Relaxed structures: I4/mmm TaNi2(112) on P-6m2 WC(10-10)

2 cells of TaNi2(112) on 5 of WC(10-10), with [1-31] along [1-21-6]; the film is strained by +2.5% and +0.8% in the plane and −1.0% along its normal. The learned potential PET-MAD placed the film on the substrate, for up to three pairs of terminations. DFT then relaxed up to 6 Å on each side of the interface, with the rest of the substrate held and the rest of the film rigid, and the same atoms of each slab alone.

The interface (25 C, 24 Ni, 12 Ta and 25 W atoms), relaxed in r2SCAN+rVV10:
86
Lattice="-5.6658 2.9049 0 -2.8329 -5.8098 0 0 0 35.84" pbc="T T F"
W -5.668 -2.905 6.769
W -2.835 -2.905 6.769
W -5.668 0 6.769
W -2.835 0 6.769
W -0.002 0 6.769
C -4.253 -4.358 7.495
C -7.086 -1.453 7.495
C -4.253 -1.453 7.495
C -1.42 -1.453 7.495
C -4.253 1.452 7.495
W -2.834 -4.357 9.2
W -5.667 -1.452 9.2
W -2.834 -1.452 9.2
W -5.667 1.452 9.2
W -2.834 1.452 9.2
C -7.087 -2.905 10.056
C -4.254 -2.905 10.056
C -1.421 -2.905 10.056
C -4.254 0 10.056
C -1.421 0 10.056
W -5.666 -2.905 11.73
W -2.833 -2.905 11.73
W -5.666 0 11.73
W -2.833 0 11.73
W 0 0 11.73
C -4.249 -4.357 12.569
C -7.082 -1.452 12.569
C -4.249 -1.452 12.569
C -1.416 -1.452 12.569
C -4.249 1.452 12.569
W -2.835 -4.356 14.243
W -5.664 -1.458 14.243
W -2.832 -1.456 14.247
W -5.663 1.449 14.245
W -2.834 1.451 14.257
C -7.08 -2.9 15.081
C -4.262 -2.905 15.092
C -7.077 -0.009 15.067
C -4.238 -0.01 15.094
C -1.421 0 15.093
W -8.489 -2.896 16.745
W -2.829 -2.904 16.738
W -5.668 -0.018 16.746
W -5.668 -2.889 16.787
W -2.825 -0.019 16.791
C -1.36 -1.489 17.529
C -4.249 1.437 17.512
C -4.26 -4.364 17.613
C -7.142 -1.453 17.578
C -4.24 -1.43 17.582
Ni -4.165 -2.797 18.946
Ni -5.589 1.554 18.89
Ni -1.475 -3.007 19.067
Ni -2.927 1.352 19.063
Ta -2.97 -4.839 19.542
Ta -4.359 -0.522 19.648
Ni -6.142 -2.18 20.413
Ni -1.862 -0.732 20.376
Ni -3.445 -2.543 21.114
Ni -4.858 1.795 21.079
Ta -5.246 -4.368 21.581
Ta -6.673 -0.02 21.59
Ni -2.738 -4.76 22.212
Ni -4.144 -0.378 22.254
Ni -5.918 -2.21 22.901
Ni -1.679 -0.767 22.89
Ta -3.435 -2.59 23.543
Ta -4.855 1.774 23.531
Ni -5.198 -4.399 24.142
Ni -6.615 -0.041 24.142
Ni -2.713 -4.768 24.829
Ni -4.129 -0.41 24.829
Ta -5.898 -2.235 25.411
Ta -1.649 -0.782 25.411
Ni -3.42 -2.604 26.044
Ni -4.836 1.753 26.044
Ni -5.178 -4.425 26.683
Ni -6.595 -0.068 26.683
Ta -2.679 -4.806 27.372
Ta -4.095 -0.449 27.372
Ni -5.86 -2.241 28.023
Ni -1.611 -0.788 28.023
Ni -3.342 -2.715 28.547
Ni -4.758 1.642 28.547
Ta -5.15 -4.408 29.06
Ta -6.567 -0.051 29.06

The strained slab of I4/mmm TaNi2(112) alone (24 Ni and 12 Ta atoms), relaxed in r2SCAN+rVV10:
36
Lattice="-5.6658 2.9049 0 -2.8329 -5.8098 0 0 0 24" pbc="T T F"
Ni -3.583 -2.643 6.862
Ni -5 1.715 6.862
Ni -5.305 -4.429 7.259
Ni -6.721 -0.072 7.259
Ta -2.768 -4.788 7.879
Ta -4.184 -0.431 7.879
Ni -5.928 -2.302 8.216
Ni -1.679 -0.849 8.216
Ni -3.475 -2.541 9.2
Ni -4.892 1.816 9.2
Ta -5.213 -4.457 9.647
Ta -6.629 -0.099 9.646
Ni -2.747 -4.753 10.381
Ni -4.163 -0.396 10.381
Ni -5.899 -2.292 10.88
Ni -1.65 -0.839 10.88
Ta -3.427 -2.614 11.637
Ta -4.843 1.743 11.637
Ni -5.186 -4.443 12.22
Ni -6.603 -0.086 12.22
Ni -2.701 -4.812 12.907
Ni -4.117 -0.455 12.907
Ta -5.886 -2.279 13.489
Ta -1.637 -0.827 13.489
Ni -3.407 -2.649 14.122
Ni -4.824 1.708 14.122
Ni -5.166 -4.47 14.761
Ni -6.583 -0.112 14.761
Ta -2.667 -4.851 15.45
Ta -4.083 -0.494 15.45
Ni -5.848 -2.285 16.101
Ni -1.598 -0.833 16.101
Ni -3.33 -2.76 16.625
Ni -4.746 1.597 16.625
Ta -5.138 -4.453 17.138
Ta -6.555 -0.095 17.138

The interface (25 C, 24 Ni, 12 Ta and 25 W atoms), relaxed in r2SCAN+rVV10:
86
Lattice="-5.6658 2.9049 0 -2.8329 -5.8098 0 0 0 35.84" pbc="T T F"
W -5.668 -2.905 6.617
W -2.835 -2.905 6.617
W -5.668 0 6.617
W -2.835 0 6.617
W -0.002 0 6.617
C -4.253 -4.358 7.344
C -7.086 -1.453 7.344
C -4.253 -1.453 7.344
C -1.42 -1.453 7.344
C -4.253 1.452 7.344
W -2.834 -4.357 9.048
W -5.667 -1.452 9.048
W -2.834 -1.452 9.048
W -5.667 1.452 9.048
W -2.834 1.452 9.048
C -7.087 -2.905 9.904
C -4.254 -2.905 9.904
C -1.421 -2.905 9.904
C -4.254 0 9.904
C -1.421 0 9.904
W -5.666 -2.905 11.579
W -2.833 -2.905 11.579
W -5.666 0 11.579
W -2.833 0 11.579
W 0 0 11.579
C -4.249 -4.357 12.417
C -7.082 -1.452 12.417
C -4.249 -1.452 12.417
C -1.416 -1.452 12.417
C -4.249 1.452 12.417
W -2.829 -4.357 14.092
W -2.834 -1.455 14.102
W -5.663 -1.448 14.101
W -2.835 1.45 14.089
W -5.666 1.453 14.095
C -7.067 -2.902 14.92
C -4.248 -2.91 14.937
C -7.069 0.004 14.946
C -4.263 0.004 14.947
C -1.429 -0.004 14.923
W -2.836 -5.801 16.574
W -5.655 -2.907 16.609
W -2.827 -2.925 16.615
W -2.838 0.022 16.608
W -5.669 0.02 16.66
C -4.239 -4.388 17.373
C -7.062 -1.49 17.387
C -1.47 -1.419 17.433
C -4.248 1.484 17.355
C -4.256 -1.45 17.45
Ni -1.314 0.086 18.843
Ni -5.674 -1.446 18.851
Ta -7.257 -3.44 19.227
Ta -3.014 -1.839 19.211
Ni -4.78 -3.6 20.067
Ni -6.205 0.769 20.138
Ni -2.244 -4.083 20.463
Ni -3.665 0.259 20.51
Ta -5.456 -1.485 21.281
Ta -1.195 -0.009 21.295
Ni -7.207 -3.346 21.818
Ni -2.948 -1.891 21.815
Ni -4.738 -3.646 22.575
Ni -6.147 0.717 22.592
Ta -2.239 -4.044 23.088
Ta -3.658 0.306 23.1
Ni -5.436 -1.475 23.84
Ni -1.187 -0.016 23.847
Ni -7.186 -3.333 24.382
Ni -2.937 -1.881 24.382
Ta -4.704 -3.678 25.051
Ta -6.12 0.679 25.051
Ni -2.208 -4.072 25.62
Ni -3.624 0.286 25.62
Ni -5.409 -1.476 26.382
Ni -1.16 -0.024 26.382
Ta -7.153 -3.361 26.919
Ta -2.904 -1.908 26.919
Ni -4.689 -3.646 27.724
Ni -6.106 0.711 27.724
Ni -2.167 -4.131 28.143
Ni -3.583 0.226 28.143
Ta -5.384 -1.503 28.786
Ta -1.135 -0.05 28.786
Ni -7.088 -3.457 29.242
Ni -2.839 -2.004 29.242

The strained slab of I4/mmm TaNi2(112) alone (24 Ni and 12 Ta atoms), relaxed in r2SCAN+rVV10:
36
Lattice="-5.6658 2.9049 0 -2.8329 -5.8098 0 0 0 24" pbc="T T F"
Ni -5.496 -1.414 6.868
Ni -1.246 0.039 6.867
Ta -7.2 -3.368 7.289
Ta -2.951 -1.916 7.289
Ni -4.759 -3.621 7.95
Ni -6.176 0.736 7.95
Ni -2.236 -4.113 8.378
Ni -3.652 0.244 8.378
Ta -5.43 -1.51 9.178
Ta -1.181 -0.057 9.178
Ni -7.174 -3.389 9.687
Ni -2.924 -1.936 9.687
Ni -4.714 -3.683 10.479
Ni -6.131 0.674 10.479
Ta -2.221 -4.075 11.025
Ta -3.637 0.282 11.025
Ni -5.415 -1.501 11.736
Ni -1.166 -0.049 11.736
Ni -7.164 -3.355 12.285
Ni -2.915 -1.903 12.285
Ta -4.682 -3.7 12.953
Ta -6.098 0.657 12.953
Ni -2.186 -4.094 13.523
Ni -3.603 0.264 13.523
Ni -5.388 -1.498 14.284
Ni -1.138 -0.046 14.284
Ta -7.131 -3.383 14.822
Ta -2.882 -1.931 14.822
Ni -4.668 -3.669 15.627
Ni -6.084 0.689 15.627
Ni -2.145 -4.153 16.046
Ni -3.561 0.204 16.046
Ta -5.362 -1.525 16.689
Ta -1.113 -0.072 16.689
Ni -7.067 -3.479 17.145
Ni -2.817 -2.027 17.145

The interface (25 C, 24 Ni, 12 Ta and 25 W atoms), relaxed in r2SCAN+rVV10:
86
Lattice="-5.6658 2.9049 0 -2.8329 -5.8098 0 0 0 35.84" pbc="T T F"
W -5.668 -2.905 6.594
W -2.835 -2.905 6.594
W -5.668 0 6.594
W -2.835 0 6.594
W -0.002 0 6.594
C -4.253 -4.358 7.32
C -7.086 -1.453 7.32
C -4.253 -1.453 7.32
C -1.42 -1.453 7.32
C -4.253 1.452 7.32
W -2.834 -4.357 9.025
W -5.667 -1.452 9.025
W -2.834 -1.452 9.025
W -5.667 1.452 9.025
W -2.834 1.452 9.025
C -7.087 -2.905 9.881
C -4.254 -2.905 9.881
C -1.421 -2.905 9.881
C -4.254 0 9.881
C -1.421 0 9.881
W -5.666 -2.905 11.555
W -2.833 -2.905 11.555
W -5.666 0 11.555
W -2.833 0 11.555
W 0 0 11.555
C -4.249 -4.357 12.393
C -7.082 -1.452 12.393
C -4.249 -1.452 12.393
C -1.416 -1.452 12.393
C -4.249 1.452 12.393
W -2.835 -4.366 14.076
W -5.667 -1.453 14.063
W -2.827 -1.456 14.069
W -5.665 1.446 14.075
W -2.832 1.449 14.075
C -7.099 -2.91 14.914
C -4.247 -2.908 14.897
C -1.425 -2.919 14.9
C -4.23 -0.005 14.905
C -1.405 -0.009 14.929
W -5.668 -2.892 16.55
W -2.849 -2.917 16.587
W -5.644 -0.033 16.564
W -2.835 -0.036 16.606
W -5.653 2.887 16.636
C -1.404 -1.488 17.259
C -4.213 -4.379 17.404
C -7.11 -1.423 17.448
C -4.262 -1.443 17.387
C -4.209 1.42 17.399
Ni -2.92 -4.335 18.994
Ta -5.519 -3.898 19.017
Ni -4.365 -0.066 18.958
Ta -1.253 -2.401 19.059
Ni -6.238 -1.664 20.121
Ni -2.003 -0.166 20.156
Ta -3.739 -2.026 20.573
Ta -5.176 2.342 20.638
Ni -5.541 -3.764 21.517
Ni -1.298 -2.3 21.542
Ni -3.008 -4.237 21.714
Ni -4.437 0.107 21.667
Ta -6.219 -1.626 22.617
Ta -1.988 -0.166 22.633
Ni -3.725 -2.052 23.081
Ni -5.145 2.306 23.105
Ni -5.525 -3.781 23.949
Ni -1.276 -2.331 23.956
Ta -3.029 -4.185 24.43
Ta -4.445 0.173 24.43
Ni -6.211 -1.623 25.172
Ni -1.962 -0.17 25.172
Ni -3.695 -2.061 25.697
Ni -5.111 2.296 25.697
Ta -5.478 -3.821 26.409
Ta -1.228 -2.368 26.409
Ni -2.964 -4.27 26.851
Ni -4.381 0.088 26.851
Ni -6.185 -1.608 27.82
Ni -1.936 -0.156 27.82
Ta -3.68 -2.019 28.188
Ta -5.096 2.338 28.188
Ni -5.387 -3.835 28.813
Ni -6.804 0.522 28.813
Ni -2.854 -4.182 29.212
Ni -4.271 0.175 29.212

The strained slab of I4/mmm TaNi2(112) alone (24 Ni and 12 Ta atoms), relaxed in r2SCAN+rVV10:
36
Lattice="-5.6658 2.9049 0 -2.8329 -5.8098 0 0 0 24" pbc="T T F"
Ta -5.531 -3.917 6.86
Ta -1.281 -2.464 6.86
Ni -3.092 -4.156 7.359
Ni -4.509 0.201 7.359
Ni -6.245 -1.718 7.908
Ni -1.996 -0.266 7.908
Ta -3.761 -2.066 8.517
Ta -5.178 2.291 8.517
Ni -5.521 -3.893 9.232
Ni -1.272 -2.441 9.232
Ni -3.025 -4.258 9.827
Ni -4.441 0.1 9.827
Ta -6.211 -1.71 10.513
Ta -1.962 -0.257 10.513
Ni -3.722 -2.09 11.037
Ni -5.138 2.268 11.037
Ni -5.501 -3.867 11.782
Ni -1.252 -2.414 11.781
Ta -3.009 -4.256 12.339
Ta -4.425 0.102 12.339
Ni -6.191 -1.693 13.08
Ni -1.942 -0.241 13.08
Ni -3.674 -2.132 13.606
Ni -5.091 2.225 13.606
Ta -5.458 -3.891 14.317
Ta -1.208 -2.439 14.317
Ni -2.944 -4.34 14.759
Ni -4.361 0.017 14.759
Ni -6.165 -1.679 15.729
Ni -1.915 -0.226 15.729
Ta -3.659 -2.09 16.096
Ta -5.076 2.267 16.096
Ni -5.367 -3.906 16.722
Ni -6.784 0.452 16.722
Ni -2.834 -4.253 17.12
Ni -4.25 0.104 17.12
